Relaxed crystal structures

V9O8F2 (R-3m), relaxed in r2SCAN+rVV10:
{"group": "R-3m", "cell": {"a": 3.159, "c": 65.945}, "sites": [["V", "3a", 0, 0, 0], ["V", "6c", 0, 0, 0.7007], ["V", "6c", 0, 0, 0.4013], ["V", "6c", 0, 0, 0.1021], ["V", "6c", 0, 0, 0.802], ["O", "6c", 0, 0, 0.3503], ["O", "6c", 0, 0, 0.051], ["O", "6c", 0, 0, 0.7517], ["O", "6c", 0, 0, 0.4525], ["F", "6c", 0, 0, 0.1507]]}

V8O7F2 (R-3m), relaxed in r2SCAN+rVV10:
{"group": "R-3m", "cell": {"a": 3.158, "c": 59.399}, "sites": [["V", "6c", 0, 0, 0.3522], ["V", "6c", 0, 0, 0.0566], ["V", "6c", 0, 0, 0.7611], ["V", "6c", 0, 0, 0.4647], ["O", "3a", 0, 0, 0], ["O", "6c", 0, 0, 0.7044], ["O", "6c", 0, 0, 0.4088], ["O", "6c", 0, 0, 0.1135], ["F", "6c", 0, 0, 0.8151]]}

V8O7F2 (P-3m1), relaxed in r2SCAN+rVV10:
{"group": "P-3m1", "cell": {"a": 3.16, "c": 19.723}, "sites": [["V", "2d", "1/3", "2/3", 0.0568], ["V", "2c", 0, 0, 0.1703], ["V", "2d", "2/3", "1/3", 0.2844], ["V", "2d", "1/3", "2/3", 0.3956], ["O", "1a", 0, 0, 0], ["O", "2d", "2/3", "1/3", 0.1136], ["O", "2d", "1/3", "2/3", 0.2273], ["O", "2c", 0, 0, 0.3416], ["F", "2d", "2/3", "1/3", 0.4469]]}
